Relaxed structures: I4/mmm TiAl3(112) on P21/c TaON(100)

1 cell of TiAl3(112) on 1 of TaON(100), with [11-1] along [010]; the film is strained by −0.5% and −4.1% in the plane and +0.3% along its normal. The learned potential PET-MAD placed the film on the substrate, for up to three pairs of terminations. DFT then relaxed up to 6 Å on each side of the interface, with the rest of the substrate held and the rest of the film rigid, and the same atoms of each slab alone.

The strained slab of I4/mmm TiAl3(112) alone (18 Al and 6 Ti atoms), relaxed in r2SCAN+rVV10:
24
Lattice="5.0313 0 0 0 5.1739 0 0 0 25.6" pbc="T T F"
Al 4.375 1.221 6.911
Al 1.772 2.548 7.038
Al 1.773 5.069 7.038
Ti 4.244 3.808 7.159
Ti 2.869 1.221 9.313
Al 0.34 2.512 9.349
Al 0.34 5.105 9.349
Al 2.83 3.808 9.389
Al 1.446 1.221 11.658
Al 3.962 2.517 11.659
Ti 1.446 3.809 11.658
Al 3.961 5.099 11.658
Ti 0.012 1.222 13.947
Al 2.527 2.513 13.947
Al 0.012 3.808 13.947
Al 2.529 5.104 13.948
Al 3.651 1.222 16.209
Al 1.1 2.514 16.237
Al 1.098 5.102 16.239
Ti 3.606 3.809 16.262
Ti 2.219 1.225 18.455
Al 4.674 2.492 18.537
Al 4.673 5.131 18.54
Al 2.042 3.812 18.574
